Relaxed structures: P-62m Pd2Si(10-10) on P63/mmc Be(10-10)

1 cell of Pd2Si(10-10) on 3 of Be(10-10), with [0001] along [0001]; the film is strained by +4.9% and +2.4% in the plane and −4.5% along its normal. The learned potential PET-MAD placed the film on the substrate, for up to three pairs of terminations. DFT then relaxed up to 6 Å on each side of the interface, with the rest of the substrate held and the rest of the film rigid, and the same atoms of each slab alone.

The interface (36 Be, 18 Pd and 9 Si atoms), relaxed in r2SCAN+rVV10:
63
Lattice="0 3.5742 0 -6.7842 0 0 0 0 40.32" pbc="T T F"
Be -5.66 2.684 7.094
Be -3.398 2.684 7.094
Be -1.137 2.684 7.094
Be -4.527 0.896 7.64
Be -2.265 0.896 7.64
Be -0.004 0.896 7.64
Be -4.525 2.681 8.997
Be -2.263 2.681 8.997
Be -0.002 2.681 8.997
Be -5.653 0.894 9.593
Be -3.391 0.894 9.593
Be -1.13 0.894 9.593
Be -5.654 2.681 10.925
Be -3.392 2.681 10.925
Be -1.131 2.681 10.925
Be -4.523 0.894 11.541
Be -2.261 0.894 11.541
Be 0 0.894 11.541
Be -4.523 2.681 12.847
Be -2.261 2.681 12.847
Be 0 2.681 12.847
Be -5.644 0.894 13.478
Be -3.383 0.894 13.533
Be -1.141 0.894 13.469
Be -5.638 2.681 14.784
Be -3.371 2.681 14.836
Be -1.144 2.681 14.781
Be -6.772 0.894 15.391
Be -4.533 0.894 15.503
Be -2.227 0.894 15.547
Be -0.026 2.681 16.556
Be -4.526 2.681 16.78
Be -2.225 2.681 16.925
Be -3.376 0.894 17.497
Be -1.028 0.894 17.456
Be -5.609 0.894 17.557
Pd -6.58 2.682 18.739
Si -4.053 2.68 18.983
Pd -2.056 0.895 19.54
Pd -5.765 0.896 20.656
Si -0.912 2.682 20.944
Pd -3.449 2.683 21.256
Si -4.327 0.896 22.683
Pd -1.634 0.896 22.705
Pd -6.095 2.683 22.753
Pd -3.403 2.683 24.111
Si -0.962 2.682 24.447
Pd -5.537 0.897 24.85
Pd -2.147 0.897 25.887
Si -4.354 2.681 26.291
Pd -0.012 2.683 26.624
Pd -5.011 0.883 28.041
Si -0.925 0.895 28.042
Pd -2.711 2.677 28.043
Pd -0.038 2.679 29.473
Si -4.301 2.682 29.789
Pd -2.218 0.89 30.165
Pd -5.38 0.892 31.084
Si -0.933 2.686 31.649
Pd -3.373 2.68 32.071
Pd -1.49 0.897 33.082
Si -4.333 0.894 33.326
Pd -5.958 2.683 33.281

The slab of P63/mmc Be(10-10) alone (36 Be atoms), relaxed in r2SCAN+rVV10:
36
Lattice="0 3.5742 0 -6.7842 0 0 0 0 24" pbc="T T F"
Be -5.66 2.684 6.903
Be -3.398 2.684 6.903
Be -1.137 2.684 6.903
Be -4.527 0.896 7.449
Be -2.265 0.896 7.449
Be -0.004 0.896 7.449
Be -4.525 2.681 8.806
Be -2.263 2.681 8.806
Be -0.002 2.681 8.806
Be -5.653 0.894 9.402
Be -3.391 0.894 9.402
Be -1.13 0.894 9.402
Be -5.654 2.681 10.734
Be -3.392 2.681 10.734
Be -1.131 2.681 10.734
Be -4.523 0.894 11.35
Be -2.261 0.894 11.35
Be 0 0.894 11.35
Be -4.523 2.681 12.656
Be -2.261 2.681 12.656
Be 0 2.681 12.656
Be -5.654 0.894 13.257
Be -3.392 0.894 13.257
Be -1.131 0.894 13.257
Be -5.654 2.681 14.624
Be -3.392 2.681 14.624
Be -1.131 2.681 14.624
Be -4.523 0.894 15.176
Be -2.261 0.894 15.176
Be 0 0.894 15.176
Be -4.523 2.681 16.563
Be -2.261 2.681 16.563
Be 0 2.681 16.563
Be -5.654 0.893 17.059
Be -3.392 0.893 17.059
Be -1.131 0.893 17.059

The strained slab of P-62m Pd2Si(10-10) alone (18 Pd and 9 Si atoms), relaxed in r2SCAN+rVV10:
27
Lattice="0 3.5742 0 -6.7842 0 0 0 0 28" pbc="T T F"
Pd -6.643 2.688 6.739
Si -4.318 2.689 7.117
Pd -1.968 0.901 7.54
Pd -5.371 0.902 8.447
Si -0.872 2.688 8.816
Pd -3.308 2.688 9.24
Si -4.248 0.901 10.636
Pd -6.047 2.689 10.605
Pd -1.527 0.901 10.659
Pd -3.335 2.688 12.042
Si -0.894 2.688 12.378
Pd -5.469 0.903 12.78
Pd -2.079 0.903 13.817
Si -4.285 2.687 14.222
Pd -6.728 2.689 14.555
Pd -4.943 0.889 15.971
Si -0.856 0.9 15.973
Pd -2.643 2.683 15.973
Pd -6.754 2.684 17.404
Si -4.232 2.687 17.72
Pd -2.15 0.896 18.095
Pd -5.312 0.898 19.014
Si -0.864 2.692 19.579
Pd -3.304 2.686 20.001
Pd -1.421 0.903 21.012
Pd -5.89 2.688 21.211
Si -4.265 0.899 21.256

The interface (36 Be, 18 Pd and 9 Si atoms), relaxed in r2SCAN+rVV10:
63
Lattice="0 3.5742 0 -6.7842 0 0 0 0 40.32" pbc="T T F"
Be -5.66 2.684 6.969
Be -3.398 2.684 6.969
Be -1.137 2.684 6.969
Be -4.527 0.896 7.516
Be -2.265 0.896 7.516
Be -0.004 0.896 7.516
Be -4.525 2.681 8.872
Be -2.263 2.681 8.872
Be -0.002 2.681 8.872
Be -5.653 0.894 9.468
Be -3.391 0.894 9.468
Be -1.13 0.894 9.468
Be -5.654 2.681 10.8
Be -3.392 2.681 10.8
Be -1.131 2.681 10.8
Be -4.523 0.894 11.417
Be -2.261 0.894 11.417
Be 0 0.894 11.417
Be -4.523 2.681 12.722
Be -2.261 2.681 12.722
Be 0 2.681 12.722
Be -5.662 0.894 13.356
Be -3.388 0.894 13.37
Be -1.127 0.894 13.379
Be -5.666 2.681 14.675
Be -3.382 2.681 14.687
Be -1.142 2.681 14.686
Be -4.533 0.894 15.295
Be -2.289 0.894 15.37
Be -0.005 0.894 15.366
Be -4.5 2.681 16.505
Be -6.781 2.681 16.692
Be -2.237 2.681 16.714
Be -5.64 0.894 17.264
Be -3.453 0.894 17.332
Be -1.129 0.894 17.297
Pd -4.825 2.682 18.731
Si -6.716 0.896 19.279
Pd -2.365 0.896 19.389
Si -3.203 2.683 20.824
Pd -4.946 0.896 20.92
Pd -0.515 2.683 20.936
Pd -2.267 0.896 22.244
Si -6.614 0.896 22.655
Pd -4.287 2.683 23.073
Pd -0.975 2.685 24.047
Si -3.182 0.894 24.451
Pd -5.624 0.896 24.784
Pd -1.539 0.89 26.203
Si -6.537 2.682 26.203
Pd -3.839 2.67 26.201
Pd -5.623 0.895 27.62
Si -3.182 0.895 27.956
Pd -0.973 2.684 28.358
Pd -4.286 2.682 29.308
Si -6.63 0.9 29.763
Pd -2.262 0.896 30.132
Pd -4.9 0.896 31.385
Pd -0.552 2.684 31.512
Si -3.196 2.684 31.626
Pd -2.302 0.898 32.974
Si -6.637 0.897 33.164
Pd -5.059 2.683 33.426

The strained slab of P-62m Pd2Si(10-10) alone (18 Pd and 9 Si atoms), relaxed in r2SCAN+rVV10:
27
Lattice="0 3.5742 0 -6.7842 0 0 0 0 28" pbc="T T F"
Pd -5.079 2.689 6.758
Si -6.663 0.902 7.028
Pd -2.313 0.902 7.22
Si -3.244 2.689 8.558
Pd -0.558 2.689 8.689
Pd -4.961 0.902 8.812
Pd -2.288 0.902 10.044
Si -6.669 0.902 10.448
Pd -4.277 2.689 10.895
Pd -1.001 2.69 11.843
Si -3.208 0.899 12.248
Pd -5.65 0.902 12.581
Pd -1.566 0.896 13.999
Si -6.563 2.688 13.999
Pd -3.865 2.676 13.997
Pd -5.65 0.901 15.416
Si -3.208 0.901 15.752
Pd -1 2.69 16.154
Pd -4.312 2.687 17.105
Si -6.657 0.906 17.56
Pd -2.288 0.902 17.929
Pd -4.926 0.901 19.181
Pd -0.578 2.69 19.308
Si -3.223 2.69 19.422
Pd -2.328 0.904 20.771
Si -6.663 0.902 20.96
Pd -5.085 2.689 21.222

The interface (36 Be, 18 Pd and 9 Si atoms), relaxed in r2SCAN+rVV10:
63
Lattice="0 3.5742 0 -6.7842 0 0 0 0 40.32" pbc="T T F"
Be -5.66 2.684 6.958
Be -3.398 2.684 6.958
Be -1.137 2.684 6.958
Be -4.527 0.896 7.504
Be -2.265 0.896 7.504
Be -0.004 0.896 7.504
Be -4.525 2.681 8.861
Be -2.263 2.681 8.861
Be -0.002 2.681 8.861
Be -5.653 0.894 9.457
Be -3.391 0.894 9.457
Be -1.13 0.894 9.457
Be -5.654 2.681 10.789
Be -3.392 2.681 10.789
Be -1.131 2.681 10.789
Be -4.523 0.894 11.405
Be -2.261 0.894 11.405
Be 0 0.894 11.405
Be -4.523 2.681 12.711
Be -2.261 2.681 12.711
Be 0 2.681 12.711
Be -3.397 0.894 13.345
Be -5.664 0.894 13.356
Be -1.118 0.894 13.354
Be -3.393 2.68 14.643
Be -5.672 2.681 14.671
Be -1.128 2.68 14.678
Be -4.496 0.893 15.32
Be -2.273 0.893 15.293
Be -0.022 0.893 15.35
Be -4.527 2.68 16.535
Be -2.28 2.68 16.504
Be -0.038 2.68 16.816
Be -5.593 0.893 17.188
Be -1.246 0.893 17.273
Be -3.418 0.893 17.421
Si -5.101 2.679 18.737
Pd -2.189 2.679 18.788
Pd -6.752 0.892 19.174
Pd -4.054 0.892 19.977
Si -1.78 0.892 20.648
Pd -5.898 2.679 21.213
Pd -2.878 2.679 22.01
Si -4.917 0.891 22.431
Pd -0.689 0.892 22.731
Pd -3.309 0.891 24.172
Pd -5.609 2.671 24.171
Si -1.522 2.683 24.172
Pd -0.609 0.896 25.589
Si -4.952 0.896 25.925
Pd -2.743 2.685 26.328
Pd -6.137 2.685 27.365
Si -1.56 0.895 27.769
Pd -4.002 0.897 28.102
Si -4.924 2.685 29.492
Pd -2.188 2.683 29.466
Pd -6.718 0.898 29.553
Pd -3.961 0.897 30.873
Si -1.536 0.902 31.353
Pd -6.024 2.685 31.703
Pd -2.7 2.683 32.602
Si -4.925 0.902 33.022
Pd -0.507 0.897 33.407

The strained slab of P-62m Pd2Si(10-10) alone (18 Pd and 9 Si atoms), relaxed in r2SCAN+rVV10:
27
Lattice="0 3.5742 0 -6.7842 0 0 0 0 28" pbc="T T F"
Pd -6.618 0.885 6.757
Si -4.955 2.672 6.78
Pd -2.224 2.672 6.956
Pd -4.055 0.884 8.024
Si -1.602 0.884 8.377
Pd -6.024 2.671 8.987
Pd -2.82 2.671 9.877
Si -4.976 0.883 10.287
Pd -0.7 0.884 10.575
Pd -3.368 0.883 12.024
Pd -5.667 2.664 12.022
Si -1.581 2.675 12.023
Pd -0.668 0.888 13.441
Si -5.011 0.888 13.777
Pd -2.802 2.677 14.179
Pd -6.195 2.678 15.216
Si -1.618 0.887 15.621
Pd -4.061 0.889 15.954
Si -4.983 2.677 17.344
Pd -2.247 2.675 17.318
Pd -6.777 0.89 17.405
Pd -4.02 0.889 18.725
Si -1.595 0.894 19.205
Pd -6.083 2.677 19.554
Pd -2.759 2.675 20.454
Si -4.983 0.894 20.874
Pd -0.565 0.889 21.259
